Relaxed structures from a DFT study of a free-standing (001) film of 6 cation layers cut from tetragonal (P42/nmc) HfO2; indexed on a 3.6 × 3.6 × 5.2 Å cell, at +3% biaxial strain, bare

They can include metastable forms, forms that only their symmetry keeps from distorting, and reference structures, such as a clean host or a free molecule. Many lattices were held, and may come from another functional. Learned potentials proposed many of the starting structures, and made any amorphous part.

A bulk crystal (HfO2), relaxed in r2SCAN+rVV10 with the lattice of the film's plane held:
{"group": "P4_2/nmc", "origin": 2, "cell": {"a": 3.672, "c": 5.101}, "sites": [["Hf", "2a", 0.25, 0.75, 0.25], ["O", "4d", 0.25, 0.25, 0.0537]]}

A film (12 Hf and 24 O atoms), relaxed in r2SCAN+rVV10:
36
Lattice="5.1933 0 0 0 5.1933 0 0 0 29.1" pbc="T T F"
O 0.356 1.768 7.022
O 2.953 4.365 7.022
Hf 1.614 0.51 7.863
Hf 4.211 3.107 7.863
O 3.114 1.608 8.672
O 0.517 4.205 8.672
O 0.866 1.268 9.739
O 3.463 3.864 9.739
Hf 2.34 2.351 10.579
Hf 4.937 4.948 10.579
O 3.805 1.254 11.448
O 1.209 3.851 11.448
O 1.475 1.508 12.377
O 4.072 4.105 12.377
Hf 3 0.436 13.28
Hf 0.404 3.032 13.281
O 4.276 1.714 14.181
O 1.681 4.31 14.181
O 1.681 1.713 14.919
O 4.278 4.309 14.918
Hf 0.406 0.433 15.82
Hf 3.003 3.03 15.819
O 4.074 1.505 16.723
O 1.477 4.102 16.723
O 1.21 1.251 17.652
O 3.807 3.848 17.652
Hf 4.939 2.348 18.521
Hf 2.342 4.945 18.52
O 3.464 1.265 19.361
O 0.868 3.861 19.361
O 0.518 1.605 20.428
O 3.115 4.202 20.427
Hf 4.212 0.507 21.237
Hf 1.615 3.104 21.237
O 2.954 1.765 22.078
O 0.358 4.362 22.078

A film (12 Hf and 24 O atoms), relaxed in r2SCAN+rVV10:
36
Lattice="5.1933 0 0 0 5.1933 0 0 0 29" pbc="T T F"
O 5.06 3.664 6.978
O 2.227 0.998 7.316
Hf 3.807 4.924 7.87
Hf 1.028 2.386 8.103
O 2.542 3.615 8.59
O 4.613 1.29 8.995
O 4.913 3.97 9.531
O 1.738 1.664 10.024
Hf 3.42 2.818 10.41
Hf 0.525 0.231 10.787
O 2.185 4.251 11.157
O 4.117 1.307 11.714
O 4.535 3.845 12.072
O 1.27 0.917 12.659
Hf 2.97 4.959 12.995
Hf 0.046 2.368 13.408
O 1.743 3.509 13.737
O 3.655 1.264 14.344
O 4.091 3.917 14.656
O 0.811 1.673 15.263
Hf 2.507 2.814 15.592
Hf 4.776 0.223 16.005
O 1.283 4.265 16.341
O 3.212 1.336 16.928
O 3.63 3.875 17.286
O 0.368 0.931 17.843
Hf 2.028 4.951 18.213
Hf 4.326 2.363 18.59
O 0.815 3.518 18.976
O 2.833 1.213 19.469
O 3.133 3.893 20.005
O 0.011 1.567 20.411
Hf 1.525 2.796 20.897
Hf 3.939 0.259 21.13
O 0.326 4.184 21.684
O 2.686 1.518 22.022

A film (12 Hf and 24 O atoms), relaxed in r2SCAN+rVV10 with its symmetry held:
36
Lattice="5.1933 0 0 0 5.1933 0 0 0 28.7" pbc="T T F"
O 1.298 1.298 7.015
O 3.895 3.895 7.015
Hf 2.597 0 7.91
Hf 0 2.597 7.91
O 3.895 1.298 8.784
O 1.298 3.895 8.784
O 1.298 1.298 9.57
O 3.895 3.895 9.57
Hf 0 0 10.493
Hf 2.597 2.597 10.493
O 3.895 1.298 11.443
O 1.298 3.895 11.443
O 1.298 1.298 12.107
O 3.895 3.895 12.107
Hf 2.597 0 13.067
Hf 0 2.597 13.067
O 3.895 1.298 14.034
O 1.298 3.895 14.034
O 1.298 1.298 14.666
O 3.895 3.895 14.666
Hf 0 0 15.633
Hf 2.597 2.597 15.633
O 3.895 1.298 16.593
O 1.298 3.895 16.593
O 1.298 1.298 17.257
O 3.895 3.895 17.257
Hf 2.597 0 18.207
Hf 0 2.597 18.207
O 3.895 1.298 19.13
O 1.298 3.895 19.13
O 1.298 1.298 19.916
O 3.895 3.895 19.916
Hf 0 0 20.79
Hf 2.597 2.597 20.79
O 3.895 1.298 21.685
O 1.298 3.895 21.685

A film (12 Hf and 24 O atoms), relaxed in r2SCAN+rVV10:
36
Lattice="5.1933 0 0 0 5.1933 0 0 0 29.1" pbc="T T F"
O 1.681 0.644 7.005
O 4.329 3.417 7.224
Hf 0.429 1.905 7.879
Hf 3 4.638 8.049
O 1.678 3.234 8.634
O 4.077 1.03 8.933
O 1.365 0.879 9.597
O 3.77 3.897 9.92
Hf 2.482 2.366 10.457
Hf 5.066 0.015 10.754
O 1.177 3.663 11.286
O 3.982 1.559 11.659
O 1.432 1.27 12.17
O 4.245 4.36 12.534
Hf 0.364 2.832 13.075
Hf 2.935 0.463 13.388
O 1.619 4.141 13.98
O 4.09 1.95 14.271
O 1.442 1.729 14.807
O 3.83 4.681 15.095
Hf 2.544 3.309 15.799
Hf 5.129 0.824 15.878
O 1.087 4.475 16.636
O 3.609 1.818 16.815
O 0.846 1.672 17.608
O 3.392 4.16 17.68
Hf 1.956 0.19 18.469
Hf 4.516 2.747 18.551
O 0.822 3.945 19.305
O 3.474 1.234 19.401
O 1.181 0.981 20.388
O 3.805 3.501 20.446
Hf 2.691 2.022 21.25
Hf 0.092 4.659 21.203
O 1.355 3.404 22.039
O 3.948 0.764 22.095
